Relaxed surfaces of Zr3Zn3O (Fd-3m)

Miller indices refer to the conventional cell with roughly a = 12.2 Å. A slab's termination, or an adsorbate's site, needn't be the most stable one. Unless it was free, the lattice is the bulk crystal's, which may come from another functional.

A (111) slab (8 O, 24 Zn and 24 Zr atoms), relaxed in RPBE with the first 22 atoms held:
56
Lattice="8.6714 0 0 -4.3357 7.5096 0 0 0 27.5144" pbc="T T F"
Zn -2.168 6.258 10.602
Zn 0 0 11.466
Zn 4.336 0 11.466
Zn -2.168 3.755 11.466
O 2.168 3.755 11.466
Zn 6.504 1.252 12.33
Zr 0.562 2.828 12.81
Zr 3.774 2.828 12.81
Zr 2.168 5.609 12.81
Zn 2.168 0.397 12.934
Zn -0.74 5.434 12.934
Zn 5.076 5.434 12.934
Zr 4.898 0.324 14.58
Zr 8.109 0.324 14.58
Zr 6.504 3.106 14.58
O 0 2.503 15.006
O 4.336 2.503 15.006
Zn -2.168 6.258 15.006
O 2.168 6.258 15.006
Zr 2.168 1.9 15.433
Zr 0.562 4.682 15.433
Zr 3.774 4.682 15.433
Zn 6.504 1.252 7.613
Zr 0.606 2.853 7.64
Zr 3.73 2.853 7.64
Zr 2.168 5.558 7.64
O 2.168 1.203 7.84
O -0.042 5.031 7.84
O 4.378 5.031 7.84
Zr -2.168 4.432 8.391
Zr -3.75 7.171 8.391
Zr -0.586 7.171 8.391
Zn -0.765 2.062 9.949
Zn 5.1 2.062 9.949
Zn 2.168 7.141 9.949
Zr 2.168 1.875 10.141
Zr 0.54 4.695 10.141
Zr 3.796 4.695 10.141
Zn -2.168 4.586 17.039
Zn -3.616 7.094 17.039
Zn -0.72 7.094 17.039
Zr -0.573 2.172 17.259
Zr 4.909 2.172 17.259
Zr 2.168 6.92 17.259
Zn 2.168 3.755 17.64
Zn 2.168 1.222 18.494
Zn -0.025 5.021 18.494
Zn 4.361 5.021 18.494
O 6.504 1.252 18.596
Zn -2.168 6.258 19.424
Zr 4.847 0.295 19.798
Zr 8.16 0.295 19.798
Zr 6.504 3.164 19.798
Zn 0.744 2.933 19.959
Zn 3.591 2.933 19.959
Zn 2.168 5.398 19.959

A (111) slab with H added as an adsorbate (1 H, 8 O, 24 Zn and 24 Zr atoms), relaxed in RPBE with the first 39 atoms held:
57
Lattice="8.6714 0 0 -4.3357 7.5096 0 0 0 27.5144" pbc="T T F"
Zn 0.744 2.933 6.306
Zn 3.591 2.933 6.306
Zn 2.168 5.398 6.306
Zr 4.847 0.295 6.467
Zr 8.16 0.295 6.467
Zr 6.504 3.164 6.467
Zn -2.168 6.258 6.84
O 6.504 1.252 7.668
Zn 2.168 1.222 7.771
Zn -0.025 5.021 7.771
Zn 4.361 5.021 7.771
Zn 2.168 3.755 8.625
Zr -0.573 2.172 9.005
Zr 4.909 2.172 9.005
Zr 2.168 6.92 9.005
Zn -2.168 4.586 9.226
Zn -3.616 7.094 9.226
Zn -0.72 7.094 9.226
Zr 2.168 1.9 10.832
Zr 0.562 4.682 10.832
Zr 3.774 4.682 10.832
O 0 2.503 11.258
O 4.336 2.503 11.258
Zn -2.168 6.258 11.258
O 2.168 6.258 11.258
Zr 4.898 0.324 11.684
Zr 8.109 0.324 11.684
Zr 6.504 3.106 11.684
Zn 2.168 0.397 13.33
Zn -0.74 5.434 13.33
Zn 5.076 5.434 13.33
Zr 0.562 2.828 13.454
Zr 3.774 2.828 13.454
Zr 2.168 5.609 13.454
Zn 6.504 1.252 13.934
Zn 0 0 14.798
Zn 4.336 0 14.798
Zn -2.168 3.755 14.798
O 2.168 3.755 14.798
Zn -2.168 6.257 15.685
Zr 2.168 1.885 16.126
Zr 0.55 4.689 16.128
Zr 3.786 4.689 16.128
Zn -0.759 2.065 16.315
Zn 5.095 2.065 16.315
Zn 2.168 7.133 16.314
Zr -2.168 4.416 17.878
Zr -3.763 7.18 17.876
Zr -0.572 7.18 17.876
O 2.168 1.194 18.42
O -0.05 5.037 18.421
O 4.386 5.037 18.421
Zn 6.504 1.25 18.585
Zr 0.619 2.861 18.646
Zr 3.717 2.861 18.646
Zr 2.168 5.545 18.649
H 2.168 3.755 19.849

A (111) slab with H added as an adsorbate (1 H, 8 O, 24 Zn and 24 Zr atoms), relaxed in RPBE with the first 38 atoms held:
57
Lattice="8.6714 0 0 -4.3357 7.5096 0 0 0 27.5144" pbc="T T F"
Zn 6.504 1.252 6.363
Zr 0.606 2.853 6.39
Zr 3.73 2.853 6.39
Zr 2.168 5.558 6.39
O 2.168 1.203 6.59
O -0.042 5.031 6.59
O 4.378 5.031 6.59
Zr -2.168 4.432 7.141
Zr -3.75 7.171 7.141
Zr -0.586 7.171 7.141
Zn -0.765 2.062 8.699
Zn 5.1 2.062 8.699
Zn 2.168 7.141 8.699
Zr 2.168 1.875 8.891
Zr 0.54 4.695 8.891
Zr 3.796 4.695 8.891
Zn -2.168 6.258 9.352
Zn 0 0 10.216
Zn 4.336 0 10.216
Zn -2.168 3.755 10.216
O 2.168 3.755 10.216
Zn 6.504 1.252 11.08
Zr 0.562 2.828 11.56
Zr 3.774 2.828 11.56
Zr 2.168 5.609 11.56
Zn 2.168 0.397 11.684
Zn -0.74 5.434 11.684
Zn 5.076 5.434 11.684
Zr 4.898 0.324 13.33
Zr 8.109 0.324 13.33
Zr 6.504 3.106 13.33
O 0 2.503 13.756
O 4.336 2.503 13.756
Zn -2.168 6.258 13.756
O 2.168 6.258 13.756
Zr 2.168 1.9 14.183
Zr 0.562 4.682 14.183
Zr 3.774 4.682 14.183
Zn -2.168 4.581 15.786
Zn -3.62 7.097 15.786
Zn -0.715 7.097 15.786
Zr -0.551 2.185 16.016
Zr 4.886 2.185 16.016
Zr 2.168 6.894 16.016
Zn 2.168 3.755 16.38
Zn 2.168 1.203 17.256
O 6.504 1.252 17.283
Zn -0.042 5.031 17.256
Zn 4.378 5.031 17.256
Zn -2.168 6.258 18.161
Zr 4.88 0.314 18.555
Zr 8.127 0.314 18.555
Zr 6.504 3.126 18.555
Zn 0.759 2.941 18.687
Zn 3.577 2.941 18.687
Zn 2.168 5.382 18.687
H 6.504 1.252 19.698

A (111) slab with OH added as an adsorbate (1 H, 9 O, 24 Zn and 24 Zr atoms), relaxed in RPBE with the first 39 atoms held:
58
Lattice="8.6714 0 0 -4.3357 7.5096 0 0 0 27.5144" pbc="T T F"
Zn 0.744 2.933 6.306
Zn 3.591 2.933 6.306
Zn 2.168 5.398 6.306
Zr 4.847 0.295 6.467
Zr 8.16 0.295 6.467
Zr 6.504 3.164 6.467
Zn -2.168 6.258 6.84
O 6.504 1.252 7.668
Zn 2.168 1.222 7.771
Zn -0.025 5.021 7.771
Zn 4.361 5.021 7.771
Zn 2.168 3.755 8.625
Zr -0.573 2.172 9.005
Zr 4.909 2.172 9.005
Zr 2.168 6.92 9.005
Zn -2.168 4.586 9.226
Zn -3.616 7.094 9.226
Zn -0.72 7.094 9.226
Zr 2.168 1.9 10.832
Zr 0.562 4.682 10.832
Zr 3.774 4.682 10.832
O 0 2.503 11.258
O 4.336 2.503 11.258
Zn -2.168 6.258 11.258
O 2.168 6.258 11.258
Zr 4.898 0.324 11.684
Zr 8.109 0.324 11.684
Zr 6.504 3.106 11.684
Zn 2.168 0.397 13.33
Zn -0.74 5.434 13.33
Zn 5.076 5.434 13.33
Zr 0.562 2.828 13.454
Zr 3.774 2.828 13.454
Zr 2.168 5.609 13.454
Zn 6.504 1.252 13.934
Zn 0 0 14.798
Zn 4.336 0 14.798
Zn -2.168 3.755 14.798
O 2.168 3.755 14.798
Zn -2.169 6.259 15.682
Zr 2.167 1.897 16.156
Zr 0.56 4.684 16.157
Zr 3.775 4.684 16.157
Zn -0.764 2.063 16.308
Zn 5.099 2.063 16.307
Zn 2.168 7.141 16.308
Zr -2.168 4.423 17.873
Zr -3.757 7.177 17.877
Zr -0.579 7.176 17.876
O 2.168 1.198 18.436
O -0.047 5.035 18.437
O 4.382 5.035 18.438
Zn 6.504 1.253 18.602
Zr 0.547 2.82 18.64
Zr 3.789 2.82 18.639
Zr 2.167 5.627 18.642
O 2.169 3.755 20.006
H 2.169 3.753 20.978

A (111) slab with OH added as an adsorbate (1 H, 9 O, 24 Zn and 24 Zr atoms), relaxed in RPBE with the first 38 atoms held:
58
Lattice="8.6714 0 0 -4.3357 7.5096 0 0 0 27.5144" pbc="T T F"
Zn 6.504 1.252 6.363
Zr 0.606 2.853 6.39
Zr 3.73 2.853 6.39
Zr 2.168 5.558 6.39
O 2.168 1.203 6.59
O -0.042 5.031 6.59
O 4.378 5.031 6.59
Zr -2.168 4.432 7.141
Zr -3.75 7.171 7.141
Zr -0.586 7.171 7.141
Zn -0.765 2.062 8.699
Zn 5.1 2.062 8.699
Zn 2.168 7.141 8.699
Zr 2.168 1.875 8.891
Zr 0.54 4.695 8.891
Zr 3.796 4.695 8.891
Zn -2.168 6.258 9.352
Zn 0 0 10.216
Zn 4.336 0 10.216
Zn -2.168 3.755 10.216
O 2.168 3.755 10.216
Zn 6.504 1.252 11.08
Zr 0.562 2.828 11.56
Zr 3.774 2.828 11.56
Zr 2.168 5.609 11.56
Zn 2.168 0.397 11.684
Zn -0.74 5.434 11.684
Zn 5.076 5.434 11.684
Zr 4.898 0.324 13.33
Zr 8.109 0.324 13.33
Zr 6.504 3.106 13.33
O 0 2.503 13.756
O 4.336 2.503 13.756
Zn -2.168 6.258 13.756
O 2.168 6.258 13.756
Zr 2.168 1.9 14.183
Zr 0.562 4.682 14.183
Zr 3.774 4.682 14.183
Zn -2.168 4.578 15.775
Zn -3.623 7.098 15.775
Zn -0.713 7.098 15.775
Zr -0.54 2.191 16.045
Zr 4.875 2.191 16.045
Zr 2.168 6.881 16.045
Zn 2.168 3.754 16.365
Zn 2.168 1.2 17.215
Zn -0.044 5.031 17.215
Zn 4.38 5.031 17.215
O 6.504 1.251 17.34
Zn -2.168 6.257 18.161
Zr 4.811 0.274 18.525
Zr 8.196 0.274 18.525
Zr 6.504 3.205 18.525
Zn 0.791 2.959 18.648
Zn 3.545 2.959 18.648
Zn 2.168 5.344 18.648
O 6.504 1.251 19.797
H 6.504 1.252 20.767

A (111) slab with OH added as an adsorbate (1 H, 9 O, 24 Zn and 24 Zr atoms), relaxed in RPBE with the first 38 atoms held:
58
Lattice="8.6714 0 0 -4.3357 7.5096 0 0 0 27.5144" pbc="T T F"
Zn 6.504 1.252 6.363
Zr 0.606 2.853 6.39
Zr 3.73 2.853 6.39
Zr 2.168 5.558 6.39
O 2.168 1.203 6.59
O -0.042 5.031 6.59
O 4.378 5.031 6.59
Zr -2.168 4.432 7.141
Zr -3.75 7.171 7.141
Zr -0.586 7.171 7.141
Zn -0.765 2.062 8.699
Zn 5.1 2.062 8.699
Zn 2.168 7.141 8.699
Zr 2.168 1.875 8.891
Zr 0.54 4.695 8.891
Zr 3.796 4.695 8.891
Zn -2.168 6.258 9.352
Zn 0 0 10.216
Zn 4.336 0 10.216
Zn -2.168 3.755 10.216
O 2.168 3.755 10.216
Zn 6.504 1.252 11.08
Zr 0.562 2.828 11.56
Zr 3.774 2.828 11.56
Zr 2.168 5.609 11.56
Zn 2.168 0.397 11.684
Zn -0.74 5.434 11.684
Zn 5.076 5.434 11.684
Zr 4.898 0.324 13.33
Zr 8.109 0.324 13.33
Zr 6.504 3.106 13.33
O 0 2.503 13.756
O 4.336 2.503 13.756
Zn -2.168 6.258 13.756
O 2.168 6.258 13.756
Zr 2.168 1.9 14.183
Zr 0.562 4.682 14.183
Zr 3.774 4.682 14.183
Zn -2.168 4.58 15.793
Zn -3.62 7.076 15.774
Zn -0.715 7.075 15.774
Zr -0.574 2.162 16.005
Zr 4.91 2.162 16.005
Zr 2.168 6.902 16.015
Zn 2.168 3.767 16.361
Zn 2.168 1.216 17.202
O 6.504 1.301 17.348
Zn -0.045 4.998 17.252
Zn 4.381 4.998 17.252
Zn -2.168 6.262 18.14
Zr 4.855 0.298 18.507
Zr 8.152 0.298 18.507
Zn 0.783 2.912 18.655
Zn 3.553 2.912 18.655
Zn 2.168 5.385 18.674
Zr 6.503 3.139 18.93
O 6.502 3.695 20.773
H -2.173 3.846 21.724

A (111) slab with ZnZr6O3 beyond the crystal's formula (11 O, 25 Zn and 30 Zr atoms, net moment 0.1 μB), relaxed in r2SCAN:
66
Lattice="8.5434 0 0 -4.2717 7.3988 0 0 0 29.8173" pbc="T T F"
Zr 0.581 2.802 7.632
Zr 3.691 2.802 7.632
Zr 2.136 5.495 7.632
Zn 6.408 1.233 7.693
O 2.136 1.199 7.867
O -0.03 4.95 7.867
O 4.301 4.95 7.867
Zr -2.136 4.355 8.411
Zr -3.704 7.071 8.411
Zr -0.568 7.071 8.411
Zn -0.77 2.022 9.938
Zn 5.042 2.022 9.938
Zn 2.136 7.055 9.938
Zr 2.136 1.831 10.13
Zr 0.517 4.634 10.13
Zr 3.754 4.634 10.13
Zn -2.136 6.166 10.61
Zn 4.28 0.005 11.438
Zn 8.535 0.005 11.438
O 2.136 3.699 11.428
Zn 6.408 3.69 11.438
Zn 6.408 1.233 12.257
Zr 0.53 2.772 12.713
Zr 3.742 2.772 12.713
Zr 2.136 5.554 12.713
Zn 2.136 0.368 12.878
Zn -0.75 5.365 12.878
Zn 5.021 5.365 12.878
Zr 4.81 0.311 14.477
Zr 8.005 0.311 14.477
Zr 6.408 3.077 14.477
O 0 2.466 14.909
O 4.272 2.466 14.909
Zn -2.136 6.166 14.909
O 2.136 6.166 14.909
Zr 2.136 1.855 15.34
Zr 0.539 4.621 15.34
Zr 3.733 4.621 15.34
Zn -2.136 4.565 16.94
Zn -3.522 6.966 16.94
Zn -0.75 6.966 16.94
Zr -0.53 2.16 17.104
Zr 4.802 2.16 17.104
Zr 2.136 6.778 17.104
Zn 2.136 3.699 17.56
Zn 2.136 1.243 18.379
O 6.408 1.233 18.389
Zn 0.008 4.928 18.379
Zn 4.263 4.928 18.379
Zn -2.136 6.166 19.208
Zr 4.789 0.299 19.687
Zr 8.026 0.299 19.687
Zr 6.408 3.102 19.687
Zn 0.77 2.911 19.879
Zn 3.502 2.911 19.879
Zn 2.136 5.277 19.879
Zr 2.136 0.577 21.406
Zr -0.568 5.261 21.406
Zr 4.84 5.261 21.406
O -2.136 3.733 21.95
O -4.242 7.382 21.95
O -0.03 7.382 21.95
Zn 2.136 3.699 22.124
Zr -0.581 2.131 22.186
Zr 4.853 2.131 22.186
Zr 2.136 6.837 22.186

A (111) slab with ZnZr9O5 beyond the crystal's formula (22 O, 52 Zn and 60 Zr atoms, net moment 0.4 μB), relaxed in r2SCAN:
134
Lattice="8.5434 0 0 0 14.7976 0 0 0 33.052" pbc="T T F"
Zn 5.243 7.915 7.838
Zr 4.828 2.756 9.243
Zr 7.936 2.794 9.222
Zr 6.334 5.485 9.186
Zr 3.721 10.141 9.179
Zr 2.16 12.921 9.213
Zn 2.123 1.227 9.302
Zr 0.638 10.259 9.294
O 6.399 1.179 9.474
O 4.218 4.862 9.536
O 8.527 4.941 9.459
Zn 6.712 8.835 9.453
O 4.295 12.323 9.459
O 8.537 12.38 9.503
O 2.104 8.642 9.562
Zr 3.669 7.043 9.931
Zr 2.091 4.34 10.015
Zr 0.528 7.06 10
Zr 6.413 11.752 10.024
Zr 4.846 14.453 10.03
Zr 7.975 14.473 10.032
Zn 0.756 2.029 11.545
Zn 6.4 7.055 11.529
Zn 5.052 9.416 11.548
Zn 3.493 2.01 11.565
Zn 2.142 14.449 11.552
Zr 6.398 1.829 11.735
Zr 4.774 4.64 11.748
Zr 7.989 4.635 11.713
Zn 7.836 9.46 11.654
Zr 3.737 11.997 11.698
Zr 2.169 9.209 11.776
Zr 0.527 12.056 11.769
Zn 2.119 6.159 12.206
Zn 6.407 13.561 12.23
Zn 2.126 3.694 13.04
O 6.39 3.699 13.041
Zn 4.284 7.397 13.041
Zn 8.538 7.397 13.047
O 2.142 11.089 13.05
Zn 0.007 0.01 13.051
Zn 6.408 11.092 13.065
Zn 4.261 14.795 13.056
Zn 2.132 1.235 13.87
Zn 6.41 8.628 13.871
Zr 4.801 2.769 14.337
Zr 7.998 2.779 14.334
Zr 6.41 5.554 14.33
Zr 3.759 10.169 14.329
Zr 2.137 12.95 14.333
Zr 0.551 10.187 14.363
Zn 6.403 0.366 14.493
Zn 0.75 5.363 14.488
Zn 3.521 5.363 14.486
Zn 2.145 7.764 14.491
Zn 5.018 12.764 14.492
Zn 7.793 12.771 14.501
Zr 0.535 0.313 16.091
Zr 3.729 0.311 16.095
Zr 2.134 3.085 16.088
Zr 4.826 7.714 16.1
Zr 8.017 7.701 16.083
Zr 6.406 10.478 16.093
O 0 2.466 16.526
O 4.272 2.466 16.526
Zn 2.142 6.164 16.521
O 6.414 6.165 16.526
O 0 9.865 16.526
O 4.272 9.865 16.526
O 2.13 13.565 16.526
Zn 6.402 13.566 16.531
Zr 6.409 1.848 16.964
Zr 4.814 4.621 16.957
Zr 8.008 4.619 16.961
Zr 2.137 9.252 16.959
Zr 0.526 12.029 16.969
Zr 3.717 12.016 16.952
Zn 2.141 4.566 18.559
Zn 0.75 6.959 18.551
Zn 3.526 6.966 18.56
Zn 6.399 11.966 18.561
Zn 5.022 14.368 18.566
Zn 7.794 14.367 18.564
Zr 0.545 2.154 18.718
Zr 3.742 2.164 18.715
Zr 6.406 6.78 18.719
Zr 7.993 9.543 18.689
Zr 4.784 9.561 18.723
Zr 2.134 14.176 18.721
Zn 6.411 3.697 19.182
Zn 2.133 11.102 19.181
O 2.154 1.233 20.011
Zn 6.417 1.239 20.012
Zn 4.283 4.935 19.996
Zn 8.536 4.922 20.001
Zn 2.135 8.638 19.987
O 6.401 8.641 20.002
Zn 0.005 12.333 20.005
Zn 4.259 12.333 20.01
Zn 2.137 6.169 20.821
Zn 6.425 13.571 20.846
Zr 0.555 0.298 21.339
Zr 3.769 0.292 21.304
Zr 2.146 3.103 21.317
Zr 8.016 7.674 21.283
Zr 6.374 10.521 21.276
Zr 4.807 7.733 21.354
Zn 0.708 10.27 21.398
Zn 5.05 2.923 21.487
Zn 7.787 2.904 21.507
Zn 6.401 5.281 21.5
Zn 3.491 10.315 21.504
Zn 2.144 12.675 21.523
Zr 6.452 0.593 23.037
Zr 0.568 5.257 23.02
Zr 3.697 5.277 23.022
Zr 2.13 7.978 23.028
Zr 4.875 12.688 23.121
Zr 8.015 12.67 23.052
O 4.325 0.071 23.516
O 0.006 7.35 23.549
O 6.439 11.088 23.49
O 2.145 3.753 23.578
O 4.249 7.407 23.593
Zn 1.832 10.895 23.599
O 0.017 14.789 23.593
Zn 6.42 3.705 23.75
Zr 0.608 2.139 23.83
Zr 3.715 2.177 23.809
Zr 6.383 6.809 23.839
Zr 7.905 9.471 23.758
Zr 4.822 9.589 23.873
Zr 2.21 14.245 23.866
Zn 3.301 11.815 25.214

A (111) slab with Zn3O beyond the crystal's formula (9 O, 27 Zn and 24 Zr atoms), relaxed in r2SCAN:
60
Lattice="8.5434 0 0 -4.2717 7.3988 0 0 0 28.9513" pbc="T T F"
O 2.136 3.699 7.758
Zn 4.344 0.042 7.862
Zn 8.471 0.042 7.862
Zn 6.408 3.616 7.862
Zn 6.408 1.233 8.325
Zr 0.56 2.79 8.747
Zr 3.711 2.79 8.747
Zr 2.136 5.519 8.747
Zn 2.136 0.338 9.019
Zn -0.775 5.38 9.019
Zn 5.047 5.38 9.019
Zr 4.805 0.308 10.623
Zr 8.01 0.308 10.623
Zr 6.408 3.083 10.623
O 0.015 2.475 10.929
O 4.256 2.475 10.929
O 2.136 6.148 10.929
Zn -2.136 6.166 11.05
Zr 2.136 1.884 11.411
Zr 0.564 4.607 11.411
Zr 3.708 4.607 11.411
Zn -2.136 4.562 13.047
Zn -3.525 6.968 13.047
Zn -0.747 6.968 13.047
Zr -0.535 2.157 13.17
Zr 4.807 2.157 13.17
Zr 2.136 6.784 13.17
Zn 2.136 3.699 13.637
Zn 2.136 1.233 14.476
O 6.408 1.233 14.476
Zn 0 4.933 14.476
Zn 4.272 4.933 14.476
Zn -2.136 6.166 15.314
Zr 4.807 0.309 15.782
Zr 8.008 0.309 15.782
Zr 6.408 3.082 15.782
Zn 0.747 2.897 15.904
Zn 3.525 2.897 15.904
Zn 2.136 5.303 15.904
Zr 2.136 0.582 17.541
Zr -0.564 5.258 17.541
Zr 4.835 5.258 17.541
Zn 2.136 3.699 17.901
O -2.136 3.717 18.023
O -4.256 7.39 18.023
O -0.015 7.39 18.023
Zr -0.534 2.158 18.329
Zr 4.805 2.158 18.329
Zr 2.136 6.782 18.329
Zn 2.136 2.128 19.932
Zn 0.775 4.485 19.932
Zn 3.497 4.485 19.932
Zr -2.136 4.347 20.204
Zr -3.711 7.075 20.204
Zr -0.56 7.075 20.204
Zn 6.408 1.233 20.626
Zn -0.072 2.425 21.089
Zn 4.344 2.425 21.089
Zn 2.136 6.249 21.089
O -2.136 6.166 21.194

A (111) slab with Zn4O2 beyond the crystal's formula (18 O, 52 Zn and 48 Zr atoms, net moment 0.5 μB), relaxed in r2SCAN:
118
Lattice="8.5434 0 0 0 14.7976 0 0 0 28.9513" pbc="T T F"
O 6.385 3.706 7.759
O 2.119 11.069 7.761
Zn 0.063 0.035 7.853
Zn 4.188 0.041 7.859
Zn 2.147 3.63 7.883
Zn 8.474 7.45 7.898
Zn 6.396 10.984 7.871
Zn 2.124 1.238 8.323
Zn 6.349 8.584 8.392
Zr 4.824 2.785 8.743
Zr 7.989 2.79 8.74
Zr 2.13 12.916 8.738
Zr 6.45 5.492 8.793
Zr 0.544 10.179 8.757
Zr 3.698 10.233 8.793
Zn 6.4 0.34 9.015
Zn 0.794 5.385 9.011
Zn 3.507 5.442 9.025
Zn 2.182 7.71 9.029
Zn 5.041 12.78 9.017
Zn 7.755 12.764 9.013
Zr 4.738 7.667 10.53
Zr 0.517 0.298 10.608
Zr 3.74 0.298 10.62
Zr 2.135 3.058 10.645
Zr 7.939 7.729 10.645
Zr 6.384 10.443 10.622
O 4.28 2.469 10.936
O 8.52 2.469 10.923
O 4.246 9.864 10.943
O 2.127 13.544 10.916
O 6.397 6.141 10.951
O 0.008 9.872 10.969
Zn 2.115 6.144 11.069
Zn 6.41 13.57 11.05
Zr 6.4 1.896 11.405
Zr 4.827 4.615 11.393
Zr 8.001 4.606 11.409
Zr 2.138 9.269 11.394
Zr 0.562 11.996 11.403
Zr 3.711 12.02 11.425
Zn 3.524 6.966 13.045
Zn 6.406 11.957 13.048
Zn 5.017 14.358 13.049
Zn 7.796 14.368 13.046
Zn 2.133 4.557 13.061
Zn 0.741 6.976 13.056
Zr 4.818 9.544 13.145
Zr 0.529 2.159 13.174
Zr 3.74 2.157 13.183
Zr 6.398 6.79 13.158
Zr 8.03 9.571 13.22
Zr 2.138 14.188 13.158
Zn 6.404 3.7 13.633
Zn 2.137 11.098 13.637
O 2.136 1.233 14.476
Zn 6.408 1.233 14.476
Zn 4.274 4.931 14.48
Zn 8.536 4.944 14.474
Zn 2.136 8.632 14.476
O 6.408 8.632 14.476
Zn 4.28 12.32 14.477
Zn 8.541 12.333 14.472
Zn 2.135 6.166 15.314
Zn 6.411 13.564 15.318
Zr 4.785 7.693 15.731
Zr 0.532 0.31 15.769
Zr 3.743 0.307 15.777
Zr 2.133 3.076 15.793
Zr 7.997 7.719 15.807
Zr 6.417 10.474 15.793
Zn 5.019 2.896 15.906
Zn 7.798 2.905 15.902
Zn 6.409 5.307 15.903
Zn 0.747 10.298 15.906
Zn 3.531 10.288 15.895
Zn 2.138 12.706 15.891
Zr 6.415 0.571 17.546
Zr 0.56 5.244 17.526
Zr 3.71 5.267 17.548
Zr 4.814 12.657 17.542
Zr 2.133 7.994 17.558
Zr 7.988 12.649 17.558
Zn 6.405 3.694 17.901
Zn 2.157 11.12 17.882
O 2.145 3.719 18.035
O 0.025 7.4 18.009
O 4.264 7.392 17.982
O 6.418 11.123 18
O 4.295 14.795 18.028
O 8.535 14.795 18.015
Zr 0.531 2.168 18.331
Zr 3.755 2.168 18.343
Zr 6.431 6.821 18.329
Zr 4.876 9.535 18.306
Zr 2.136 14.206 18.306
Zr 8.077 9.597 18.422
Zn 6.415 2.127 19.937
Zn 5.06 4.5 19.938
Zn 7.774 4.484 19.934
Zn 2.09 9.554 19.922
Zn 0.765 11.822 19.927
Zn 3.478 11.879 19.94
Zr 2.142 4.348 20.213
Zr 0.574 7.031 20.158
Zr 3.728 7.084 20.195
Zr 6.365 11.772 20.159
Zr 4.826 14.474 20.211
Zr 7.991 14.479 20.208
Zn 2.147 1.228 20.629
Zn 6.466 8.68 20.56
Zn 0.084 2.425 21.092
Zn 4.209 2.431 21.098
Zn 6.419 6.279 21.081
Zn 4.342 9.814 21.053
Zn 2.125 13.634 21.069
O 2.153 6.194 21.191
O 6.43 13.558 21.193

A (111) slab with Zn8O2 beyond the crystal's formula (18 O, 56 Zn and 48 Zr atoms, net moment 0.2 μB), relaxed in r2SCAN:
122
Lattice="8.5434 0 0 0 14.7976 0 0 0 30.6007" pbc="T T F"
Zn 2.136 6.165 7.931
Zn 2.136 3.651 8.626
O 6.408 3.707 8.579
Zn 4.315 7.427 8.629
Zn 8.5 7.427 8.629
O 2.136 11.091 8.578
Zn 0.074 0.041 8.681
Zn 4.198 0.041 8.681
Zn 6.408 11.006 8.688
Zn 2.136 1.265 9.136
Zn 6.408 8.6 9.134
Zr 4.838 2.775 9.565
Zr 7.977 2.775 9.565
Zr 6.408 5.529 9.564
Zr 0.55 10.2 9.567
Zr 3.722 10.2 9.567
Zr 2.136 12.917 9.559
Zn 6.408 0.336 9.836
Zn 5.046 12.776 9.836
Zn 7.77 12.776 9.836
Zn 0.711 5.343 9.899
Zn 3.561 5.343 9.899
Zn 2.136 7.815 9.897
Zr 0.54 0.31 11.437
Zr 3.732 0.31 11.437
Zr 2.136 3.076 11.435
Zr 4.811 7.712 11.433
Zr 8.004 7.712 11.433
Zr 6.408 10.469 11.442
O 2.136 13.545 11.743
O 4.288 2.471 11.756
O 8.527 2.471 11.756
O 6.408 6.154 11.758
O 0.012 9.875 11.754
O 4.26 9.875 11.754
Zn 2.136 6.165 11.866
Zn 6.408 13.563 11.87
Zr 6.408 1.876 12.237
Zr 4.84 4.599 12.249
Zr 7.975 4.599 12.249
Zr 0.57 12.008 12.234
Zr 3.702 12.008 12.234
Zr 2.136 9.296 12.251
Zn 2.136 4.563 13.879
Zn 0.745 6.964 13.874
Zn 3.527 6.964 13.874
Zn 6.408 11.958 13.862
Zn 5.019 14.371 13.865
Zn 7.796 14.371 13.865
Zr 0.532 2.167 14
Zr 3.739 2.167 14
Zr 6.408 6.77 14.002
Zr 4.803 9.553 13.998
Zr 8.012 9.553 13.998
Zr 2.136 14.19 13.991
Zn 6.408 3.694 14.471
Zn 2.136 11.104 14.471
O 2.136 1.233 15.3
Zn 6.408 1.233 15.3
Zn 4.273 4.929 15.307
Zn 8.542 4.929 15.307
Zn 2.136 8.632 15.3
O 6.408 8.632 15.3
Zn 4.273 12.335 15.294
Zn 8.542 12.335 15.294
Zn 2.136 6.16 16.13
Zn 6.408 13.57 16.13
Zr 0.532 0.3 16.601
Zr 3.739 0.3 16.601
Zr 2.136 3.073 16.61
Zr 4.803 7.711 16.603
Zr 8.012 7.711 16.603
Zr 6.408 10.494 16.599
Zn 5.019 2.893 16.736
Zn 7.796 2.893 16.736
Zn 6.408 5.306 16.739
Zn 0.745 10.3 16.727
Zn 3.527 10.3 16.727
Zn 2.136 12.701 16.722
Zr 2.136 7.968 18.35
Zr 6.408 0.59 18.364
Zr 0.57 5.256 18.367
Zr 3.702 5.256 18.367
Zr 4.84 12.665 18.352
Zr 7.975 12.665 18.352
Zn 6.408 3.701 18.731
Zn 2.136 11.099 18.735
O 0.012 7.389 18.847
O 4.26 7.389 18.847
O 6.408 11.11 18.843
O 4.288 14.793 18.845
O 8.527 14.793 18.845
O 2.136 3.719 18.858
Zr 0.54 2.156 19.163
Zr 3.732 2.156 19.163
Zr 6.408 6.795 19.159
Zr 4.811 9.551 19.168
Zr 8.004 9.551 19.168
Zr 2.136 14.188 19.165
Zn 2.136 9.449 20.703
Zn 0.711 11.921 20.701
Zn 3.561 11.921 20.701
Zn 6.408 2.13 20.764
Zn 5.046 4.488 20.765
Zn 7.77 4.488 20.765
Zr 2.136 4.347 21.042
Zr 0.55 7.063 21.034
Zr 3.722 7.063 21.034
Zr 6.408 11.735 21.037
Zr 4.838 14.489 21.036
Zr 7.977 14.489 21.036
Zn 2.136 1.201 21.465
Zn 6.408 8.664 21.467
Zn 0.074 2.425 21.92
Zn 4.198 2.425 21.92
Zn 6.408 6.258 21.912
O 2.136 6.173 22.023
Zn 4.315 9.837 21.971
Zn 8.5 9.837 21.971
Zn 2.136 13.613 21.975
O 6.408 13.556 22.022
Zn 2.136 11.098 22.67
